Relaxed crystal structures

YMnSn2 (Pbam), relaxed in r2SCAN:
{"group": "Pbam", "cell": {"a": 10.666, "b": 11.708, "c": 8.903}, "sites": [["Y", "4g", 0.1652, 0.1797, 0], ["Y", "8i", 0.1709, 0.4517, 0.2478], ["Mn", "4e", 0, 0, 0.2441], ["Mn", "8i", 0.0836, 0.7531, 0.2487], ["Sn", "4g", 0.0402, 0.6188, 0], ["Sn", "4g", 0.1305, 0.8985, 0], ["Sn", "4h", 0.0355, 0.6206, 0.5], ["Sn", "4h", 0.1216, 0.9033, 0.5], ["Sn", "8i", 0.1687, 0.1804, 0.3402]]}

LuMnGe2 (Pbam), relaxed in r2SCAN:
{"group": "Pbam", "cell": {"a": 9.935, "b": 10.839, "c": 8.027}, "sites": [["Lu", "4g", 0.1655, 0.1805, 0], ["Lu", "8i", 0.1729, 0.4515, 0.2501], ["Mn", "4e", 0, 0, 0.2496], ["Mn", "8i", 0.0847, 0.7481, 0.255], ["Ge", "4g", 0.038, 0.6142, 0], ["Ge", "4g", 0.1285, 0.8966, 0], ["Ge", "4h", 0.035, 0.6111, 0.5], ["Ge", "4h", 0.1237, 0.9028, 0.5], ["Ge", "8i", 0.1653, 0.1803, 0.347]]}

LuMnPb2 (Pbam), relaxed in r2SCAN:
{"group": "Pbam", "cell": {"a": 10.534, "b": 11.817, "c": 9.245}, "sites": [["Lu", "4g", 0.159, 0.1798, 0], ["Lu", "8i", 0.1668, 0.4518, 0.24], ["Mn", "4e", 0, 0, 0.2392], ["Mn", "8i", 0.082, 0.7579, 0.2439], ["Pb", "4g", 0.0454, 0.6213, 0], ["Pb", "4g", 0.1397, 0.903, 0], ["Pb", "4h", 0.0257, 0.6287, 0.5], ["Pb", "4h", 0.1345, 0.9119, 0.5], ["Pb", "8i", 0.1737, 0.1793, 0.33]]}

YMnGe2 (Pbam), relaxed in r2SCAN:
{"group": "Pbam", "cell": {"a": 10.187, "b": 11.047, "c": 8.111}, "sites": [["Y", "4g", 0.1662, 0.1797, 0], ["Y", "8i", 0.1747, 0.4505, 0.2517], ["Mn", "4e", 0, 0, 0.2517], ["Mn", "8i", 0.0824, 0.7467, 0.2563], ["Ge", "4g", 0.0379, 0.6137, 0], ["Ge", "4g", 0.1252, 0.8941, 0], ["Ge", "4h", 0.0348, 0.6102, 0.5], ["Ge", "4h", 0.1181, 0.8989, 0.5], ["Ge", "8i", 0.1652, 0.1792, 0.349]]}

ScMnGe2 (Pbam), relaxed in r2SCAN:
{"group": "Pbam", "cell": {"a": 9.522, "b": 10.521, "c": 7.998}, "sites": [["Sc", "4g", 0.1644, 0.1797, 0], ["Sc", "8i", 0.1727, 0.4518, 0.246], ["Mn", "4e", 0, 0, 0.2454], ["Mn", "8i", 0.0854, 0.7464, 0.2524], ["Ge", "4g", 0.0397, 0.6153, 0], ["Ge", "4g", 0.1346, 0.8965, 0], ["Ge", "4h", 0.0384, 0.6115, 0.5], ["Ge", "4h", 0.124, 0.9026, 0.5], ["Ge", "8i", 0.1648, 0.1799, 0.3445]]}

ScMnSn2 (Pbam), relaxed in r2SCAN:
{"group": "Pbam", "cell": {"a": 10.096, "b": 11.251, "c": 8.868}, "sites": [["Sc", "4g", 0.1621, 0.181, 0], ["Sc", "8i", 0.1664, 0.4534, 0.2405], ["Mn", "4e", 0, 0, 0.2407], ["Mn", "8i", 0.087, 0.7568, 0.2452], ["Sn", "4g", 0.042, 0.6207, 0], ["Sn", "4g", 0.1391, 0.9044, 0], ["Sn", "4h", 0.0322, 0.6247, 0.5], ["Sn", "4h", 0.136, 0.9121, 0.5], ["Sn", "8i", 0.1685, 0.1811, 0.3326]]}

YMnPb2 (Pbam), relaxed in r2SCAN:
{"group": "Pbam", "cell": {"a": 10.876, "b": 12.066, "c": 9.112}, "sites": [["Y", "4g", 0.1617, 0.1799, 0], ["Y", "8i", 0.1691, 0.4518, 0.2451], ["Mn", "4e", 0, 0, 0.2423], ["Mn", "8i", 0.0806, 0.7562, 0.2469], ["Pb", "4g", 0.0434, 0.6201, 0], ["Pb", "4g", 0.1351, 0.9003, 0], ["Pb", "4h", 0.0292, 0.6245, 0.5], ["Pb", "4h", 0.1272, 0.9066, 0.5], ["Pb", "8i", 0.1743, 0.1803, 0.3352]]}
